Relaxed structures: GaAs0.75Sb0.25/GaAs0.5625Sb0.4375 on GaAs(001)

Each layer is strained to the substrate's lattice, and an alloy is one quasirandom cell.

A superlattice of the two layers (As33Ga48Sb15), relaxed in r2SCAN:
96
Lattice="7.9917 0 0 0 7.9917 0 0 0 35.6657" pbc="T T T"
Ga 0.09 3.969 0.617
Ga 7.985 0.035 0.677
Ga 3.886 3.922 0.724
Ga 4.015 0.076 0.778
As 1.969 0.035 2.135
As 6.034 0.053 2.196
As 1.952 3.958 2.171
Sb 6.021 3.977 2.184
Ga 1.928 6.003 3.513
Ga 1.972 1.985 3.632
Ga 6.102 6.096 3.659
Ga 6.015 1.932 3.774
As 0.051 1.982 5.148
As 3.942 1.979 5.114
As 0.072 6.014 5.101
Sb 3.961 6.009 5.103
Ga 0.088 4.005 6.545
Ga 3.887 0.086 6.637
Ga 3.904 3.905 6.614
Ga 0.103 7.985 6.566
As 1.978 0.013 8.112
Sb 6.006 0.011 8.116
As 1.98 3.985 8.107
Sb 6.007 3.983 8.121
Ga 1.997 6.009 9.538
Ga 1.982 1.985 9.552
Ga 5.988 5.997 9.732
Ga 6.006 1.994 9.753
As 0.058 1.978 11.062
As 3.939 1.979 11.064
As 0.052 6.015 11.063
As 3.938 6.015 11.061
Ga 0.098 3.983 12.43
Ga 3.89 4.001 12.446
Ga 0.034 0.017 12.527
Ga 3.965 7.989 12.541
As 6.007 0.024 13.946
As 1.983 3.978 13.947
Sb 6 3.992 13.946
As 1.988 0.009 13.998
Ga 2.006 2.017 15.426
Ga 1.922 5.966 15.36
Ga 6.095 6.097 15.438
Ga 5.977 1.918 15.503
As 0.021 1.999 16.866
As 3.968 2 16.923
As 0.036 5.989 16.91
Sb 3.983 5.99 16.918
Ga 0.092 0.024 18.286
Ga 7.983 3.963 18.346
Ga 3.882 0.087 18.412
Ga 4.013 3.908 18.463
As 1.966 3.96 19.814
As 1.947 0.036 19.854
Sb 6.021 0.019 19.858
As 6.033 3.942 19.872
Ga 1.937 5.982 21.2
Ga 1.963 2.01 21.307
Ga 6.089 5.892 21.337
Ga 6.014 2.062 21.444
As 0.044 2.014 22.817
As 3.939 2.016 22.778
As 0.066 5.973 22.768
Sb 3.962 5.977 22.816
Ga 0.091 4.003 24.228
Ga 0.075 7.982 24.206
Ga 3.9 0.116 24.307
Ga 3.888 3.882 24.331
As 1.957 0.033 25.779
Sb 6.017 0.041 25.807
As 1.956 3.959 25.782
Sb 6.018 3.959 25.807
Ga 1.991 5.979 27.154
Ga 1.916 2.012 27.268
Ga 5.978 5.995 27.369
Ga 6.118 2.001 27.487
As 0.085 2.03 28.895
Sb 3.955 2.017 28.903
Sb 0.055 5.978 28.883
Sb 3.921 5.963 28.896
Ga 0.106 0.109 30.363
Ga 0.039 3.903 30.47
Ga 3.876 7.984 30.483
Ga 3.98 3.991 30.585
As 1.952 0.035 31.94
Sb 6.024 0.018 31.917
As 6.039 3.949 31.94
As 1.972 3.966 31.985
Ga 1.894 6.018 33.332
Ga 2.005 1.979 33.434
Ga 6.123 5.894 33.404
Ga 5.984 2.066 33.507
As 0.022 1.995 34.868
As 3.972 1.995 34.919
As 0.035 5.999 34.91
Sb 3.986 6 34.866
